Relaxed point defects in SiLiAgS3 (C2221)

Each is one defect in a periodic cell, named by the atoms that it adds and removes. Nearby atoms may have rearranged, and its site needn't be the most stable one. Unless it was free, the lattice is the bulk crystal's, which may come from another functional.

P in place of one S atom (Ag8Li8PS23Si8, charge +1), loosely relaxed in r2SCAN:
48
Lattice="7.8947 2.8968 5.3748 7.8947 2.8968 -5.3748 0 11.5874 0" pbc="T T T"
P 7.621 7.65 -4.536
S 7.872 13.234 -3.995
Li 8.747 5.697 -2.882
Ag 11.345 7.934 -2.91
Si 6.504 8.818 -2.819
Li 9.189 11.562 -2.693
Si 6.537 2.796 -2.639
Ag 11.601 14.719 -2.64
S 5.563 7.36 -1.645
S 13.469 16.013 -1.56
S 7.785 4.043 -1.354
S 7.825 9.898 -1.419
S 5.456 13.083 -1.43
S 2.513 4.525 -1.221
S 9.881 7.046 -1.168
S 10.215 13.146 -1.194
S 2.472 10.154 -0.957
S 14.104 10.492 -0.821
Ag 11.891 5.718 -0.083
Si 1.446 5.921 -0.105
Si 9.076 8.651 -0.104
Li 6.656 5.857 -0.019
Li 14.49 8.184 -0.024
Ag 11.96 11.84 0.024
Si 9.094 14.457 -0.03
Li 14.561 14.502 -0.032
Ag 4.128 3.059 0.119
Ag 4.227 8.572 0.105
Li 6.445 11.438 0.113
Si 1.294 11.526 0.071
S 10.336 10.001 0.84
S 2.27 1.449 1.121
S 10.149 4.256 1.104
S 2.506 7.053 1.288
S 7.883 13.209 1.313
S 7.906 7.558 1.438
S 13.306 7.018 1.585
S 13.3 13.197 1.602
S 5.669 4.377 1.679
S 5.437 9.918 1.894
Ag 11.742 8.848 2.536
Li 9.57 11.761 2.464
Si 6.697 2.859 2.692
Li 9.251 5.831 2.715
Ag 11.506 14.629 2.802
Si 6.933 8.892 2.864
S 8.26 10.203 3.928
S 8.022 4.006 3.991

P in place of one S atom (Ag8Li8PS23Si8, atomic moments summing to 0.6 μB), loosely relaxed in r2SCAN:
48
Lattice="7.8947 2.8968 5.3748 7.8947 2.8968 -5.3748 0 11.5874 0" pbc="T T T"
P 7.903 7.451 -4.027
S 7.897 13.278 -4.049
Si 6.62 2.885 -2.701
Li 9.194 5.708 -2.677
Si 6.644 8.695 -2.658
Ag 11.716 8.831 -2.668
Li 9.179 11.598 -2.666
Ag 11.658 14.546 -2.662
S 5.567 13.083 -1.565
S 5.523 7.348 -1.5
S 13.533 10.213 -1.507
S 13.451 16.003 -1.537
S 7.869 4.094 -1.353
S 7.889 9.938 -1.312
S 2.419 4.452 -1.161
S 10.239 7.352 -1.188
S 2.371 10.218 -1.146
S 10.258 13.124 -1.1
Ag 4.12 2.908 -0.059
Si 1.268 5.783 -0.02
Li 6.591 5.788 0.011
Ag 11.937 5.783 -0.042
Li 14.516 8.573 0.027
Ag 4.072 8.71 0.015
Si 9.158 8.71 -0.016
Si 1.273 11.575 -0.009
Li 6.59 11.558 0.033
Ag 12.027 11.584 -0.005
Li 14.516 14.435 0.007
Si 9.133 14.479 0.002
S 2.37 1.368 1.09
S 10.182 4.3 1.124
S 2.332 7.189 1.128
S 10.26 10.073 1.107
S 7.9 7.511 1.33
S 7.87 13.284 1.34
S 5.502 4.27 1.591
S 13.371 7.125 1.573
S 5.501 10.067 1.603
S 13.418 12.969 1.598
Ag 11.668 14.539 2.638
Si 6.61 2.901 2.695
Li 9.164 5.845 2.716
Si 6.649 8.721 2.694
Ag 11.711 8.786 2.701
Li 9.189 11.599 2.661
S 7.906 4.089 4.015
S 7.924 9.927 3.989

P in place of one S atom (Ag8Li8PS23Si8, charge -1), loosely relaxed in r2SCAN:
48
Lattice="7.8947 2.8968 5.3748 7.8947 2.8968 -5.3748 0 11.5874 0" pbc="T T T"
S 7.889 13.274 -4.11
S 7.899 7.543 -4.002
Si 6.683 2.893 -2.743
Si 6.62 8.722 -2.666
Li 9.136 11.68 -2.661
Li 9.125 5.886 -2.582
S 5.681 13.02 -1.657
S 5.602 7.305 -1.524
S 13.517 10.135 -1.523
S 7.889 4.091 -1.355
S 7.886 9.922 -1.317
S 2.359 10.189 -1.162
S 2.417 4.498 -1.067
S 10.292 7.375 -1.09
S 10.319 13.144 -1.135
Ag 4.105 2.391 -0.054
Ag 12.052 5.742 -0.06
Si 1.284 5.831 0.026
Ag 4.098 8.687 -0.029
Si 9.162 8.71 0.025
Ag 12.014 11.519 -0.044
Si 1.326 11.621 -0.007
Si 9.17 14.47 -0.028
Li 14.459 14.464 0.04
Li 6.618 5.743 0.06
Li 14.671 8.6 0.052
Li 6.545 11.551 0.074
P 2.235 1.555 1.128
S 10.203 4.316 1.084
S 2.319 7.229 1.174
S 10.213 10.107 1.156
S 7.891 13.272 1.296
S 7.922 7.488 1.371
S 5.435 4.166 1.461
S 13.418 7.159 1.569
S 5.485 10.017 1.645
S 13.359 12.942 1.604
Ag 3.693 11.786 2.474
Si 6.598 2.897 2.637
Ag 3.839 5.814 2.609
Si 6.636 8.671 2.728
Ag 11.69 8.769 2.707
Li 9.114 11.62 2.705
Ag 11.603 14.609 2.715
Li 9.237 5.798 2.793
S 5.579 13.058 3.769
S 7.881 4.062 3.936
S 7.875 9.909 4.054
